Relaxed structures from a DFT study of the reaction O-AlCl2* + NH3 → O-AlCl(NH2)* + HCl (co-reactant's ligand exchange; following O-H* + AlCl3 → O-AlCl2* + HCl; the grafted Al is bonded to one O and one OH of the surface) on α-cristobalite SiO2(101) with 4.9 single silanols per nm²

They can include metastable forms and reference structures, such as a clean host or a free molecule. Learned potentials proposed many of the starting structures, and made any amorphous part.

A slab (AlCl2H18NO64Si32), relaxed in r2SCAN+rVV10 with the first 40 atoms held:
118
Lattice="12.8567 0 0 -2.0524 12.6918 0 0 0 25" pbc="T T F"
H 7.08 2.814 6
H 3.353 5.987 6
H -0.375 9.16 6
H 8.755 12.333 6
H 1.73 0.184 6.474
H 10.859 3.357 6.474
H 7.132 6.53 6.474
H 3.405 9.703 6.474
O 5.86 1.102 7.332
O 2.133 4.275 7.332
O 11.262 7.448 7.332
O 7.535 10.621 7.332
Si 6.589 2.542 7.355
Si 2.862 5.715 7.355
Si -0.866 8.888 7.355
Si 8.264 12.061 7.355
Si 2.254 0.294 7.843
O 9.266 0.518 7.774
Si 11.383 3.467 7.843
O 5.539 3.691 7.774
Si 7.656 6.64 7.843
O 1.812 6.864 7.774
Si 3.929 9.813 7.843
O 10.942 10.037 7.774
O 0 2.816 7.898
O 9.129 5.989 7.898
O 5.402 9.162 7.898
O 1.675 12.335 7.898
Si 5.232 0.017 8.345
O 2.383 1.84 8.29
Si 1.505 3.19 8.345
O 11.512 5.013 8.29
Si 10.634 6.363 8.345
O 7.785 8.186 8.29
Si 6.907 9.536 8.345
O 4.058 11.358 8.29
O 7.806 2.577 8.414
O 4.078 5.75 8.414
O 0.351 8.923 8.414
O 9.48 12.096 8.414
Si 1.646 8.063 8.846
Si 9.104 1.717 8.859
O 10.407 2.672 8.865
Si 5.377 4.895 8.855
O 6.682 5.847 8.864
O 2.953 9.015 8.866
Si 10.785 11.239 8.853
O -0.776 12.201 8.861
O 5.228 0.677 9.817
O 1.53 3.834 9.821
O 10.633 6.994 9.83
O 6.957 10.169 9.827
O 1.408 7.457 10.321
O 8.915 1.142 10.364
O 5.177 4.358 10.366
O 10.644 10.659 10.353
O 0.034 2.182 11.213
Si 0.837 3.588 11.25
O 5.513 8.482 11.219
O 1.747 11.694 11.236
Si 4.562 0.426 11.263
O 9.22 5.333 11.294
Si 9.988 6.762 11.289
Si 6.303 9.895 11.269
O 3.562 1.631 11.645
O -0.172 4.801 11.581
O 8.975 7.971 11.638
O 5.26 11.094 11.587
Si 1.917 7.668 11.839
Si 9.383 1.336 11.907
Si 5.65 4.555 11.904
Si -1.737 10.893 11.887
O 3.389 7.023 12.015
O 7.115 3.929 12.126
O 10.861 0.744 12.159
O 2.075 9.23 12.188
O -0.273 10.292 12.196
O -1.644 12.469 12.235
O 9.465 2.896 12.303
O 5.761 6.11 12.34
Si 4.902 7.477 12.334
O 5.766 0.438 12.351
Si 12.411 1.136 12.362
O 1.979 3.586 12.393
Si 8.658 4.293 12.411
O 11.169 6.795 12.393
O 7.438 9.916 12.416
Si 1.298 10.637 12.396
Si -0.384 5.911 12.745
Si 5.004 12.242 12.686
O 8.345 0.501 12.848
Si 3.323 2.774 12.776
O 4.592 3.77 12.842
O 0.898 6.897 12.831
Si 8.802 9.11 12.788
O 10.041 10.142 12.822
O 5.054 8.313 13.726
O -0.203 1.826 13.823
O 1.7 11.246 13.812
O 8.812 4.95 13.887
H 0.715 1.827 14.13
O 4.564 11.417 14.079
O 2.98 2.13 14.225
H 9.709 5.082 14.218
O -0.71 5.178 14.16
H 4.955 10.53 14.169
H -0.407 4.27 14.269
O 8.72 8.466 14.267
H 8.147 7.706 14.395
H 4.478 8.156 14.484
H 3.723 1.765 14.739
Al 2.787 11.463 15.14
Cl 5.379 0.801 15.758
H 0.556 12.295 16.133
Cl 3.502 9.676 16.178
H 0.652 10.676 16.371
N 1.18 11.542 16.41
H 1.443 11.701 17.377

A slab (AlCl2H18NO64Si32), relaxed in r2SCAN+rVV10 with the first 40 atoms held:
118
Lattice="12.8567 0 0 -2.0524 12.6918 0 0 0 25" pbc="T T F"
H 7.08 2.814 6
H 3.353 5.987 6
H -0.375 9.16 6
H 8.755 12.333 6
H 1.73 0.184 6.474
H 10.859 3.357 6.474
H 7.132 6.53 6.474
H 3.405 9.703 6.474
O 5.86 1.102 7.332
O 2.133 4.275 7.332
O 11.262 7.448 7.332
O 7.535 10.621 7.332
Si 6.589 2.542 7.355
Si 2.862 5.715 7.355
Si -0.866 8.888 7.355
Si 8.264 12.061 7.355
Si 2.254 0.294 7.843
O 9.266 0.518 7.774
Si 11.383 3.467 7.843
O 5.539 3.691 7.774
Si 7.656 6.64 7.843
O 1.812 6.864 7.774
Si 3.929 9.813 7.843
O 10.942 10.037 7.774
O 0 2.816 7.898
O 9.129 5.989 7.898
O 5.402 9.162 7.898
O 1.675 12.335 7.898
Si 5.232 0.017 8.345
O 2.383 1.84 8.29
Si 1.505 3.19 8.345
O 11.512 5.013 8.29
Si 10.634 6.363 8.345
O 7.785 8.186 8.29
Si 6.907 9.536 8.345
O 4.058 11.358 8.29
O 7.806 2.577 8.414
O 4.078 5.75 8.414
O 0.351 8.923 8.414
O 9.48 12.096 8.414
Si 1.645 8.063 8.845
Si 9.104 1.717 8.86
O 10.407 2.672 8.865
Si 5.377 4.895 8.855
O 6.682 5.847 8.864
O 2.953 9.015 8.866
Si 10.785 11.239 8.853
O -0.776 12.201 8.861
O 5.229 0.677 9.817
O 1.529 3.833 9.822
O 10.638 6.995 9.829
O 6.959 10.169 9.827
O 1.403 7.454 10.319
O 8.915 1.146 10.366
O 5.179 4.362 10.368
O 10.642 10.659 10.353
O 0.036 2.179 11.216
O 5.514 8.48 11.215
O 1.744 11.695 11.232
Si 4.562 0.425 11.263
Si 0.837 3.587 11.251
O 9.225 5.327 11.282
Si 9.99 6.757 11.285
Si 6.305 9.892 11.27
O 3.564 1.632 11.646
O -0.172 4.8 11.582
O 8.973 7.962 11.632
O 5.263 11.092 11.59
Si 1.915 7.666 11.836
Si 9.381 1.337 11.91
Si 5.648 4.559 11.907
Si -1.74 10.89 11.888
O 3.387 7.02 12.006
O 7.116 3.938 12.13
O 10.859 0.746 12.161
O 2.073 9.228 12.181
O -0.276 10.288 12.192
O -1.647 12.465 12.238
O 9.461 2.895 12.313
O 5.757 6.114 12.348
Si 4.897 7.481 12.332
O 5.765 0.434 12.352
Si 12.41 1.135 12.365
O 1.981 3.588 12.392
Si 8.661 4.296 12.408
O 11.167 6.791 12.393
O 7.441 9.91 12.416
Si 1.296 10.634 12.39
Si -0.384 5.91 12.745
Si 5.002 12.238 12.69
O 8.343 0.5 12.85
Si 3.324 2.774 12.777
O 4.593 3.77 12.843
O 0.897 6.898 12.832
Si 8.803 9.098 12.786
O 10.039 10.136 12.822
O 5.036 8.329 13.717
O -0.202 1.823 13.826
O 1.699 11.241 13.806
O 8.827 4.972 13.877
H 0.716 1.821 14.134
O 4.562 11.412 14.08
O 2.976 2.13 14.225
H 9.727 5.067 14.212
O -0.714 5.177 14.16
H 4.948 10.52 14.16
H -0.399 4.274 14.275
O 8.721 8.441 14.259
H 8.27 7.597 14.351
H 4.481 8.157 14.486
H 3.713 1.754 14.739
Al 2.779 11.445 15.142
Cl 5.353 0.778 15.778
H 0.537 12.256 16.148
Cl 3.503 9.661 16.179
H 0.623 10.627 16.302
N 1.154 11.488 16.396
H 1.402 11.594 17.374

A slab (AlCl2H18NO64Si32), relaxed in r2SCAN+rVV10 with the first 40 atoms held:
118
Lattice="12.8567 0 0 -2.0524 12.6918 0 0 0 25" pbc="T T F"
H 7.08 2.814 6
H 3.353 5.987 6
H -0.375 9.16 6
H 8.755 12.333 6
H 1.73 0.184 6.474
H 10.859 3.357 6.474
H 7.132 6.53 6.474
H 3.405 9.703 6.474
O 5.86 1.102 7.332
O 2.133 4.275 7.332
O 11.262 7.448 7.332
O 7.535 10.621 7.332
Si 6.589 2.542 7.355
Si 2.862 5.715 7.355
Si -0.866 8.888 7.355
Si 8.264 12.061 7.355
Si 2.254 0.294 7.843
O 9.266 0.518 7.774
Si 11.383 3.467 7.843
O 5.539 3.691 7.774
Si 7.656 6.64 7.843
O 1.812 6.864 7.774
Si 3.929 9.813 7.843
O 10.942 10.037 7.774
O 0 2.816 7.898
O 9.129 5.989 7.898
O 5.402 9.162 7.898
O 1.675 12.335 7.898
Si 5.232 0.017 8.345
O 2.383 1.84 8.29
Si 1.505 3.19 8.345
O 11.512 5.013 8.29
Si 10.634 6.363 8.345
O 7.785 8.186 8.29
Si 6.907 9.536 8.345
O 4.058 11.358 8.29
O 7.806 2.577 8.414
O 4.078 5.75 8.414
O 0.351 8.923 8.414
O 9.48 12.096 8.414
Si 1.643 8.063 8.844
Si 9.104 1.717 8.861
O 10.408 2.671 8.866
Si 5.376 4.896 8.859
O 6.683 5.845 8.864
O 2.953 9.012 8.867
Si 10.784 11.238 8.856
O -0.776 12.2 8.86
O 5.228 0.654 9.833
O 1.531 3.842 9.814
O 10.638 6.99 9.832
O 7.004 10.174 9.819
O 1.371 7.464 10.316
O 8.906 1.151 10.37
O 5.175 4.379 10.379
O 10.637 10.664 10.358
O 0.059 2.173 11.21
Si 0.845 3.589 11.245
O 5.528 8.473 11.161
Si 6.33 9.873 11.241
Si 4.565 0.407 11.283
O 9.25 5.312 11.302
Si 10.006 6.749 11.294
O 1.721 11.692 11.263
O 5.274 11.073 11.523
O -0.177 4.792 11.577
O 8.98 7.946 11.646
O 3.607 1.637 11.684
Si 1.916 7.664 11.822
Si 9.382 1.329 11.913
Si 5.639 4.591 11.92
O 3.394 7.025 11.923
Si -1.758 10.889 11.899
O 10.867 0.758 12.144
O 7.107 3.966 12.138
O 2.057 9.224 12.192
O -0.298 10.276 12.203
O -1.652 12.463 12.249
O 9.428 2.879 12.345
Si 4.887 7.517 12.304
O 5.774 0.368 12.377
Si 12.419 1.141 12.365
O 2.002 3.616 12.368
Si 8.655 4.298 12.425
O 5.745 6.143 12.37
O 11.191 6.792 12.395
O 7.429 9.89 12.418
Si 1.266 10.623 12.414
Si 5.034 12.184 12.649
Si -0.368 5.899 12.747
O 8.359 0.452 12.844
Si 3.326 2.792 12.791
O 0.929 6.872 12.837
Si 8.795 9.083 12.798
O 10.014 10.138 12.823
O 4.587 3.804 12.867
O 4.914 8.383 13.682
O -0.207 1.853 13.814
O 1.676 11.227 13.836
O 8.818 4.979 13.892
H 4.893 10.302 13.967
O 4.613 11.254 14.012
H 0.688 1.789 14.178
O 2.923 2.184 14.234
H -0.417 4.236 14.247
H 9.714 5.058 14.242
O -0.678 5.161 14.162
H 8.313 7.546 14.345
O 8.696 8.424 14.266
H 4.417 7.859 14.406
H 3.575 1.67 14.741
Al 2.966 11.394 14.95
H 3.677 5.765 14.98
H 2.529 6.918 15.117
N 3.518 6.73 15.253
Cl 5.166 0.653 15.796
H 3.694 6.799 16.248
Cl 3.115 9.838 16.364

A slab (AlClH17NO64Si32), relaxed in r2SCAN+rVV10 with the first 40 atoms held:
116
Lattice="12.8567 0 0 -2.0524 12.6918 0 0 0 25" pbc="T T F"
H 7.08 2.814 6
H 3.353 5.987 6
H -0.375 9.16 6
H 8.755 12.333 6
H 1.73 0.184 6.474
H 10.859 3.357 6.474
H 7.132 6.53 6.474
H 3.405 9.703 6.474
O 5.86 1.102 7.332
O 2.133 4.275 7.332
O 11.262 7.448 7.332
O 7.535 10.621 7.332
Si 6.589 2.542 7.355
Si 2.862 5.715 7.355
Si -0.866 8.888 7.355
Si 8.264 12.061 7.355
Si 2.254 0.294 7.843
O 9.266 0.518 7.774
Si 11.383 3.467 7.843
O 5.539 3.691 7.774
Si 7.656 6.64 7.843
O 1.812 6.864 7.774
Si 3.929 9.813 7.843
O 10.942 10.037 7.774
O 0 2.816 7.898
O 9.129 5.989 7.898
O 5.402 9.162 7.898
O 1.675 12.335 7.898
Si 5.232 0.017 8.345
O 2.383 1.84 8.29
Si 1.505 3.19 8.345
O 11.512 5.013 8.29
Si 10.634 6.363 8.345
O 7.785 8.186 8.29
Si 6.907 9.536 8.345
O 4.058 11.358 8.29
O 7.806 2.577 8.414
O 4.078 5.75 8.414
O 0.351 8.923 8.414
O 9.48 12.096 8.414
Si 1.644 8.062 8.846
Si 9.107 1.72 8.854
O 10.407 2.675 8.865
Si 5.377 4.895 8.858
O 6.681 5.848 8.863
O 2.953 9.014 8.866
Si 10.784 11.237 8.853
O -0.776 12.198 8.861
O 5.24 0.665 9.823
O 1.534 3.835 9.821
O 10.643 7.008 9.822
O 6.941 10.158 9.836
O 1.398 7.447 10.315
O 10.62 10.651 10.346
O 8.932 1.148 10.362
O 5.185 4.362 10.373
O 0.062 2.185 11.23
O 1.739 11.69 11.233
Si 4.543 0.426 11.256
Si 0.861 3.594 11.262
O 9.203 5.35 11.254
Si 9.986 6.771 11.272
O 5.5 8.486 11.262
Si 6.304 9.887 11.286
O 3.558 1.638 11.623
O -0.159 4.802 11.587
O 8.971 7.978 11.621
O 5.268 11.1 11.613
Si 1.907 7.662 11.832
Si 9.421 1.372 11.893
Si 5.643 4.549 11.917
Si -1.751 10.88 11.878
O 3.375 7.008 12.004
O 7.123 3.945 12.137
O -0.291 10.256 12.149
O 10.884 0.769 12.169
O 2.075 9.227 12.163
O -1.635 12.454 12.213
O 9.487 2.931 12.283
O 5.748 0.437 12.363
Si 12.446 1.134 12.376
O 2.009 3.607 12.397
Si 8.667 4.32 12.39
O 5.741 6.105 12.366
O 11.154 6.784 12.387
Si 4.877 7.469 12.361
O 7.439 9.921 12.43
Si 1.27 10.617 12.376
Si 5.03 12.295 12.649
Si -0.391 5.913 12.745
O 8.357 0.555 12.832
Si 3.324 2.748 12.8
O 0.884 6.907 12.832
Si 8.8 9.097 12.79
O 10.027 10.144 12.823
O 4.609 3.738 12.852
O -0.15 1.794 13.84
O 4.979 8.302 13.76
O 1.647 11.222 13.799
O 8.858 4.997 13.857
O 4.61 11.561 14.121
H 0.765 1.754 14.161
O 2.986 2.066 14.212
H 9.766 5.06 14.185
O -0.743 5.187 14.157
O 8.691 8.418 14.248
H -0.348 4.327 14.332
H 8.403 7.502 14.302
H 5.079 10.737 14.338
H 4.427 8.072 14.514
H 3.665 1.495 14.705
Al 2.868 11.56 14.948
N 4.737 0.548 15.632
H 5.589 1.088 15.739
Cl 3.234 9.908 16.254
H 4.27 0.603 16.531

A slab (AlClH17NO64Si32), relaxed in r2SCAN+rVV10 with the first 40 atoms held:
116
Lattice="12.8567 0 0 -2.0524 12.6918 0 0 0 25" pbc="T T F"
H 7.08 2.814 6
H 3.353 5.987 6
H -0.375 9.16 6
H 8.755 12.333 6
H 1.73 0.184 6.474
H 10.859 3.357 6.474
H 7.132 6.53 6.474
H 3.405 9.703 6.474
O 5.86 1.102 7.332
O 2.133 4.275 7.332
O 11.262 7.448 7.332
O 7.535 10.621 7.332
Si 6.589 2.542 7.355
Si 2.862 5.715 7.355
Si -0.866 8.888 7.355
Si 8.264 12.061 7.355
Si 2.254 0.294 7.843
O 9.266 0.518 7.774
Si 11.383 3.467 7.843
O 5.539 3.691 7.774
Si 7.656 6.64 7.843
O 1.812 6.864 7.774
Si 3.929 9.813 7.843
O 10.942 10.037 7.774
O 0 2.816 7.898
O 9.129 5.989 7.898
O 5.402 9.162 7.898
O 1.675 12.335 7.898
Si 5.232 0.017 8.345
O 2.383 1.84 8.29
Si 1.505 3.19 8.345
O 11.512 5.013 8.29
Si 10.634 6.363 8.345
O 7.785 8.186 8.29
Si 6.907 9.536 8.345
O 4.058 11.358 8.29
O 7.806 2.577 8.414
O 4.078 5.75 8.414
O 0.351 8.923 8.414
O 9.48 12.096 8.414
Si 1.644 8.061 8.844
Si 9.105 1.719 8.857
O 10.408 2.672 8.865
Si 5.377 4.898 8.864
O 6.685 5.844 8.861
O 2.951 9.015 8.867
Si 10.782 11.238 8.853
O -0.776 12.197 8.861
O 5.237 0.655 9.832
O 1.531 3.827 9.825
O 10.639 7.001 9.826
O 6.986 10.158 9.826
O 1.39 7.439 10.309
O 10.611 10.66 10.349
O 8.91 1.152 10.364
O 5.181 4.408 10.394
O 0.048 2.176 11.228
O 5.502 8.466 11.196
Si 6.304 9.868 11.248
O 1.694 11.703 11.231
Si 4.55 0.411 11.27
Si 0.849 3.584 11.262
O 9.224 5.324 11.267
Si 9.984 6.757 11.277
O 5.267 11.091 11.516
O -0.163 4.797 11.59
O 8.959 7.956 11.626
O 3.594 1.643 11.656
Si 1.898 7.663 11.824
Si 9.381 1.349 11.904
Si 5.632 4.612 11.942
Si 11.076 10.882 11.887
O 3.37 7.033 12.005
O 2.048 9.234 12.142
O 10.857 0.763 12.157
O 7.103 3.995 12.165
O -0.321 10.258 12.165
O -1.665 12.454 12.241
O 9.431 2.902 12.322
O 5.743 0.367 12.384
Si 12.412 1.134 12.376
O 1.995 3.589 12.4
Si 8.658 4.319 12.414
O 5.723 6.158 12.421
O 11.157 6.786 12.389
Si 4.862 7.531 12.369
O 7.409 9.896 12.423
Si 1.24 10.62 12.367
Si 5.027 12.214 12.633
Si -0.392 5.91 12.746
O 8.34 0.493 12.832
Si 3.334 2.774 12.796
O 0.881 6.909 12.832
Si 8.773 9.08 12.789
O 9.995 10.135 12.82
O 4.59 3.786 12.864
O 4.94 8.437 13.713
O -0.208 1.819 13.835
O 1.647 11.198 13.798
O 8.868 5.011 13.87
H 5.032 10.376 13.947
O 4.659 11.289 14.009
H 0.687 1.747 14.195
O 2.975 2.111 14.228
H 9.775 5.064 14.2
O -0.729 5.185 14.163
O 8.667 8.405 14.25
H -0.382 4.297 14.305
H 8.377 7.489 14.307
H 4.2 8.591 14.389
H 3.61 1.562 14.71
Al 2.966 11.134 14.894
N 3.213 9.436 15.531
H 2.355 8.903 15.628
Cl 5.011 0.189 16.112
H 3.724 9.31 16.397

A slab (AlClH17NO64Si32), relaxed in r2SCAN+rVV10 with the first 40 atoms held:
116
Lattice="12.8567 0 0 -2.0524 12.6918 0 0 0 25" pbc="T T F"
H 7.08 2.814 6
H 3.353 5.987 6
H -0.375 9.16 6
H 8.755 12.333 6
H 1.73 0.184 6.474
H 10.859 3.357 6.474
H 7.132 6.53 6.474
H 3.405 9.703 6.474
O 5.86 1.102 7.332
O 2.133 4.275 7.332
O 11.262 7.448 7.332
O 7.535 10.621 7.332
Si 6.589 2.542 7.355
Si 2.862 5.715 7.355
Si -0.866 8.888 7.355
Si 8.264 12.061 7.355
Si 2.254 0.294 7.843
O 9.266 0.518 7.774
Si 11.383 3.467 7.843
O 5.539 3.691 7.774
Si 7.656 6.64 7.843
O 1.812 6.864 7.774
Si 3.929 9.813 7.843
O 10.942 10.037 7.774
O 0 2.816 7.898
O 9.129 5.989 7.898
O 5.402 9.162 7.898
O 1.675 12.335 7.898
Si 5.232 0.017 8.345
O 2.383 1.84 8.29
Si 1.505 3.19 8.345
O 11.512 5.013 8.29
Si 10.634 6.363 8.345
O 7.785 8.186 8.29
Si 6.907 9.536 8.345
O 4.058 11.358 8.29
O 7.806 2.577 8.414
O 4.078 5.75 8.414
O 0.351 8.923 8.414
O 9.48 12.096 8.414
Si 1.649 8.062 8.85
Si 9.107 1.721 8.852
O 10.408 2.676 8.865
Si 5.377 4.892 8.854
O 6.679 5.849 8.863
O 2.952 9.019 8.864
Si 10.784 11.237 8.858
O -0.777 12.199 8.861
O 5.215 0.674 9.82
O 1.518 3.852 9.811
O 10.651 7.012 9.82
O 6.917 10.177 9.828
O 1.447 7.453 10.33
O 8.929 1.153 10.36
O 5.196 4.312 10.351
O 10.633 10.662 10.362
O 0.067 2.201 11.239
Si 0.838 3.627 11.249
O 9.17 5.382 11.242
Si 4.529 0.463 11.264
Si 9.97 6.791 11.26
O 5.445 8.551 11.273
Si 6.255 9.948 11.275
O 1.709 11.736 11.271
O 3.542 1.682 11.63
O -0.193 4.829 11.567
O 8.965 8.014 11.581
O 5.246 11.175 11.608
Si 9.417 1.395 11.887
Si 5.662 4.545 11.886
Si 1.922 7.692 11.859
Si -1.76 10.891 11.905
O 3.39 7.069 12.109
O 10.877 0.786 12.166
O 9.513 2.96 12.25
O 7.131 3.934 12.153
O 5.79 6.118 12.227
O 2.058 9.262 12.172
O -0.298 10.293 12.216
O -1.664 12.465 12.246
O 5.738 0.501 12.355
Si 12.434 1.157 12.386
O 1.999 3.683 12.368
Si 8.674 4.334 12.382
O 11.124 6.808 12.394
Si 4.925 7.471 12.375
O 7.412 9.984 12.403
Si 1.27 10.656 12.419
Si -0.409 5.938 12.732
Si 8.746 9.123 12.746
Si 5.011 12.357 12.67
O 8.352 0.606 12.838
Si 3.308 2.82 12.771
O 4.604 3.787 12.844
O 0.865 6.93 12.823
O 10.012 10.123 12.834
O -0.175 1.837 13.843
O 8.911 5.01 13.844
O 1.691 11.245 13.838
O 5.097 8.111 13.861
O -0.758 5.203 14.142
O 4.595 11.655 14.136
H 0.736 1.806 14.174
O 2.89 2.18 14.194
H 9.817 4.965 14.181
H 5.989 8.112 14.229
O 8.401 8.394 14.158
H -0.349 4.348 14.318
H 8.785 7.526 14.324
H 5.172 11.011 14.579
H 3.507 1.663 14.741
Al 2.903 11.391 15.05
H 3.526 9.077 15.679
N 3.483 10.023 16.03
Cl 4.72 0.527 16.139
H 3.409 10.001 17.034

A slab (AlClH17NO64Si32), relaxed in r2SCAN+rVV10 with the first 40 atoms held:
116
Lattice="12.8567 0 0 -2.0524 12.6918 0 0 0 25" pbc="T T F"
H 7.08 2.814 6
H 3.353 5.987 6
H -0.375 9.16 6
H 8.755 12.333 6
H 1.73 0.184 6.474
H 10.859 3.357 6.474
H 7.132 6.53 6.474
H 3.405 9.703 6.474
O 5.86 1.102 7.332
O 2.133 4.275 7.332
O 11.262 7.448 7.332
O 7.535 10.621 7.332
Si 6.589 2.542 7.355
Si 2.862 5.715 7.355
Si -0.866 8.888 7.355
Si 8.264 12.061 7.355
Si 2.254 0.294 7.843
O 9.266 0.518 7.774
Si 11.383 3.467 7.843
O 5.539 3.691 7.774
Si 7.656 6.64 7.843
O 1.812 6.864 7.774
Si 3.929 9.813 7.843
O 10.942 10.037 7.774
O 0 2.816 7.898
O 9.129 5.989 7.898
O 5.402 9.162 7.898
O 1.675 12.335 7.898
Si 5.232 0.017 8.345
O 2.383 1.84 8.29
Si 1.505 3.19 8.345
O 11.512 5.013 8.29
Si 10.634 6.363 8.345
O 7.785 8.186 8.29
Si 6.907 9.536 8.345
O 4.058 11.358 8.29
O 7.806 2.577 8.414
O 4.078 5.75 8.414
O 0.351 8.923 8.414
O 9.48 12.096 8.414
Si 1.645 8.062 8.845
Si 9.107 1.72 8.853
O 10.407 2.675 8.866
Si 5.377 4.895 8.858
O 6.681 5.847 8.863
O 2.952 9.015 8.866
Si 10.783 11.237 8.852
O -0.776 12.198 8.861
O 5.243 0.668 9.822
O 1.535 3.832 9.822
O 10.639 7.006 9.824
O 6.94 10.161 9.835
O 1.403 7.447 10.316
O 10.617 10.652 10.346
O 8.932 1.145 10.36
O 5.184 4.359 10.371
O 0.064 2.183 11.231
O 1.745 11.686 11.224
Si 4.546 0.423 11.254
Si 0.864 3.592 11.265
O 9.208 5.349 11.266
Si 9.99 6.77 11.279
O 5.511 8.479 11.257
Si 6.307 9.885 11.287
O 3.56 1.634 11.626
O -0.154 4.801 11.592
O 8.975 7.977 11.63
O 5.268 11.092 11.623
Si 1.914 7.66 11.832
Si 9.424 1.368 11.89
Si 5.649 4.544 11.914
Si -1.745 10.879 11.875
O 3.383 7.008 12.006
O 7.126 3.932 12.13
O -0.285 10.253 12.136
O 10.887 0.761 12.165
O 2.083 9.226 12.162
O -1.628 12.453 12.214
O 9.494 2.926 12.28
O 5.75 0.433 12.361
Si 12.448 1.13 12.376
O 2.011 3.6 12.401
Si 8.668 4.312 12.394
O 5.752 6.1 12.36
O 11.163 6.786 12.388
Si 4.887 7.464 12.359
O 7.445 9.922 12.428
Si 1.274 10.615 12.368
Si -0.384 5.914 12.748
Si 5.032 12.294 12.652
O 8.361 0.552 12.83
Si 3.33 2.745 12.801
O 4.613 3.736 12.85
O 0.893 6.906 12.834
Si 8.807 9.101 12.793
O 10.038 10.141 12.826
O -0.154 1.789 13.841
O 5.002 8.29 13.76
O 1.645 11.224 13.791
O 8.842 4.974 13.867
O 4.612 11.572 14.131
H 0.759 1.747 14.165
O 2.999 2.065 14.216
H 9.745 5.072 14.195
O -0.733 5.192 14.163
H -0.342 4.329 14.337
H 8.286 7.58 14.345
O 8.709 8.438 14.261
H 5.096 10.761 14.364
H 4.401 8.12 14.492
H 3.676 1.493 14.703
Al 2.867 11.538 14.945
N 4.71 0.503 15.667
H 5.551 1.026 15.88
Cl 3.246 9.841 16.196
H 4.148 0.539 16.511

A slab (AlClH17NO64Si32), relaxed in r2SCAN+rVV10 with the first 40 atoms held:
116
Lattice="12.8567 0 0 -2.0524 12.6918 0 0 0 25" pbc="T T F"
H 7.08 2.814 6
H 3.353 5.987 6
H -0.375 9.16 6
H 8.755 12.333 6
H 1.73 0.184 6.474
H 10.859 3.357 6.474
H 7.132 6.53 6.474
H 3.405 9.703 6.474
O 5.86 1.102 7.332
O 2.133 4.275 7.332
O 11.262 7.448 7.332
O 7.535 10.621 7.332
Si 6.589 2.542 7.355
Si 2.862 5.715 7.355
Si -0.866 8.888 7.355
Si 8.264 12.061 7.355
Si 2.254 0.294 7.843
O 9.266 0.518 7.774
Si 11.383 3.467 7.843
O 5.539 3.691 7.774
Si 7.656 6.64 7.843
O 1.812 6.864 7.774
Si 3.929 9.813 7.843
O 10.942 10.037 7.774
O 0 2.816 7.898
O 9.129 5.989 7.898
O 5.402 9.162 7.898
O 1.675 12.335 7.898
Si 5.232 0.017 8.345
O 2.383 1.84 8.29
Si 1.505 3.19 8.345
O 11.512 5.013 8.29
Si 10.634 6.363 8.345
O 7.785 8.186 8.29
Si 6.907 9.536 8.345
O 4.058 11.358 8.29
O 7.806 2.577 8.414
O 4.078 5.75 8.414
O 0.351 8.923 8.414
O 9.48 12.096 8.414
Si 1.644 8.061 8.846
Si 9.107 1.72 8.853
O 10.408 2.675 8.866
Si 5.376 4.895 8.858
O 6.681 5.847 8.863
O 2.952 9.014 8.866
Si 10.783 11.237 8.853
O -0.776 12.198 8.861
O 5.241 0.667 9.822
O 1.537 3.834 9.82
O 10.643 7.005 9.825
O 6.938 10.159 9.836
O 1.4 7.446 10.315
O 10.617 10.656 10.348
O 8.932 1.149 10.362
O 5.183 4.36 10.371
O 0.068 2.176 11.223
O 1.747 11.682 11.227
Si 4.545 0.42 11.255
Si 0.863 3.588 11.26
O 9.203 5.346 11.257
Si 9.989 6.765 11.276
O 5.507 8.478 11.259
Si 6.306 9.882 11.288
O 3.557 1.629 11.627
O -0.16 4.793 11.586
O 8.976 7.973 11.627
O 5.268 11.091 11.626
Si 1.909 7.655 11.833
Si 9.422 1.37 11.892
Si 5.645 4.544 11.916
Si -1.749 10.88 11.879
O 3.378 7.004 12.004
O 7.122 3.935 12.133
O -0.287 10.255 12.141
O 10.887 0.768 12.167
O 2.075 9.22 12.167
O -1.634 12.452 12.225
O 9.49 2.928 12.286
O 5.75 0.433 12.361
Si 12.448 1.133 12.375
O 2.009 3.599 12.397
Si 8.664 4.315 12.391
O 5.745 6.099 12.364
O 11.158 6.774 12.39
Si 4.881 7.464 12.36
O 7.443 9.916 12.429
Si 1.273 10.613 12.371
Si -0.387 5.902 12.747
Si 5.031 12.293 12.654
O 8.36 0.553 12.831
Si 3.326 2.743 12.8
O 4.61 3.732 12.85
O 0.888 6.897 12.831
Si 8.805 9.094 12.793
O 10.034 10.138 12.826
O -0.151 1.807 13.834
O 4.989 8.294 13.758
O 1.646 11.221 13.794
O 8.845 4.99 13.859
O 4.61 11.575 14.134
H 0.763 1.763 14.159
O 2.989 2.065 14.214
H 9.749 5.064 14.192
O -0.727 5.17 14.158
H -0.366 4.288 14.303
H 8.35 7.53 14.323
O 8.701 8.423 14.256
H 5.093 10.764 14.369
H 4.406 8.104 14.499
H 3.664 1.492 14.704
Al 2.865 11.544 14.948
N 4.704 0.514 15.661
H 5.544 1.045 15.86
Cl 3.245 9.861 16.215
H 4.154 0.549 16.513
